Relaxed surfaces of Sr2CuZn (P63/mmc)

Miller indices refer to the conventional cell with roughly a = 4.4 Å, c = 15.3 Å. A slab's termination, or an adsorbate's site, needn't be the most stable one. Unless it was free, the lattice is the bulk crystal's, which may come from another functional.

A (10-17) slab (12 Cu, 24 Sr and 12 Zn atoms), relaxed in r2SCAN+rVV10:
48
Lattice="4.3431 0 0 2.1716 30.7027 0 0 0 26.992" pbc="T T F"
Sr 2.172 30.193 7.614
Sr 4.343 13.374 8.242
Cu 4.343 2.5 8.632
Zn 4.343 16.522 8.728
Zn 2.172 1.467 8.898
Cu 2.172 15.512 9.283
Sr 4.343 26.668 9.259
Sr 2.172 4.596 9.498
Sr 2.172 18.703 9.673
Cu 4.343 29.835 9.844
Sr 2.172 10.131 10.328
Zn 2.172 28.708 10.428
Zn 2.172 13.348 10.551
Cu 4.343 12.297 11.244
Sr 2.172 23.13 11.182
Sr 4.343 1.195 11.297
Cu 2.172 26.414 11.543
Sr 4.343 15.549 11.681
Zn 4.343 25.302 12.158
Sr 4.343 7.065 12.439
Zn 4.343 10.252 12.717
Sr 4.343 28.493 12.82
Sr 4.343 19.956 13.303
Cu 2.172 9.206 13.435
Cu 4.343 23.17 13.557
Sr 2.172 12.421 13.689
Sr 2.172 3.883 14.172
Zn 2.172 22.124 14.275
Sr 2.172 25.311 14.553
Zn 2.172 7.074 14.834
Sr 2.172 16.827 15.311
Cu 4.343 5.963 15.449
Sr 4.343 0.479 15.695
Cu 2.172 20.08 15.748
Sr 4.343 9.246 15.81
Zn 4.343 19.029 16.441
Zn 4.343 3.669 16.564
Sr 4.343 22.246 16.664
Cu 2.172 2.542 17.148
Sr 4.343 13.674 17.319
Sr 4.343 27.78 17.494
Sr 2.172 5.709 17.733
Cu 4.343 16.864 17.709
Zn 2.172 0.207 18.094
Zn 2.172 15.854 18.264
Cu 2.172 29.877 18.36
Sr 2.172 19.003 18.75
Sr 4.343 2.183 19.378

A (10-19) slab (14 Cu, 28 Sr and 14 Zn atoms), relaxed in r2SCAN+rVV10:
56
Lattice="4.3431 0 0 2.1716 37.3546 0 0 0 28.9374" pbc="T T F"
Sr 5.772 34.631 8.349
Sr 4.47 15.508 8.726
Sr 2.22 20.077 9.336
Sr 2.405 11.112 9.746
Sr 3.663 31.27 10.071
Cu 2.262 16.884 10.463
Zn 4.411 18.189 10.586
Cu 3.568 34.42 10.608
Zn 2.327 14.205 10.676
Cu 4.533 12.927 11.023
Zn 5.764 33.347 11.198
Sr 4.688 7.375 11.706
Cu 4.332 20.811 11.689
Sr 5.573 36.529 11.81
Sr 1.671 27.866 11.9
Zn 4.608 10.495 12.025
Zn 2.131 21.943 12.171
Cu 5.897 31.088 12.389
Sr 4.467 15.625 12.526
Cu 2.455 9.369 12.685
Sr 2.225 18.885 12.835
Zn 3.773 29.966 13.007
Sr 2.44 12.306 13.421
Sr 2.702 3.967 13.562
Sr 4.066 24.354 13.628
Sr 3.57 33.225 13.567
Zn 2.55 7.244 14.09
Cu 3.92 27.689 14.214
Cu 0.423 6.118 14.723
Zn 1.793 26.563 14.847
Sr 4.62 9.453 15.31
Sr 0.773 0.582 15.37
Sr 5.984 29.84 15.375
Sr 1.903 21.501 15.516
Zn 0.57 3.841 15.931
Sr 2.118 14.922 16.103
Cu 1.888 24.438 16.252
Sr 4.219 18.182 16.412
Cu 2.79 2.719 16.548
Zn 2.212 11.864 16.766
Zn 4.078 23.312 16.912
Sr 2.672 5.941 17.037
Sr 5.285 34.633 17.128
Cu 4.354 12.996 17.248
Sr 3.998 26.432 17.232
Zn 2.923 0.46 17.739
Cu 4.153 20.88 17.915
Zn 2.017 19.602 18.262
Cu 2.947 36.742 18.33
Zn 4.275 15.618 18.351
Cu 2.081 16.923 18.475
Sr 0.68 2.537 18.867
Sr 1.938 22.695 19.191
Sr 2.123 13.73 19.601
Sr 4.217 18.299 20.211
Sr 5.086 36.531 20.588

A (10-15) slab (10 Cu, 20 Sr and 10 Zn atoms), relaxed in r2SCAN+rVV10:
40
Lattice="4.3431 0 0 2.1716 24.5587 0 0 0 26.2851" pbc="T T F"
Sr 2.172 24.255 7.61
Cu 4.343 2.845 8.036
Zn 2.172 14.063 8.314
Sr 2.172 10.851 8.358
Zn 2.172 1.88 8.497
Sr 2.172 5.064 8.51
Sr 4.343 16.378 8.922
Cu 4.343 13.182 9.023
Sr 4.343 21.078 9.903
Cu 4.343 24.328 9.865
Zn 4.343 11.307 10.651
Zn 2.172 23.358 10.656
Sr 4.343 2.093 10.906
Sr 4.343 8.128 10.88
Sr 2.172 13.631 11.403
Cu 2.172 10.397 11.518
Cu 2.172 21.391 12.246
Sr 2.172 18.14 12.377
Zn 4.343 20.419 13.057
Sr 4.343 23.65 13.06
Sr 2.172 5.305 13.225
Zn 2.172 8.537 13.228
Sr 4.343 10.815 13.908
Cu 4.343 7.564 14.039
Cu 4.343 18.558 14.767
Sr 4.343 15.324 14.882
Sr 4.343 2.304 15.379
Sr 2.172 20.828 15.405
Zn 4.343 5.598 15.629
Zn 2.172 17.649 15.635
Cu 2.172 4.628 16.421
Sr 2.172 7.878 16.382
Cu 2.172 15.773 17.262
Sr 2.172 12.577 17.363
Zn 2.172 2.517 17.788
Sr 4.343 23.891 17.775
Sr 4.343 18.104 17.927
Zn 4.343 14.892 17.971
Cu 4.343 1.552 18.249
Sr 4.343 4.7 18.675
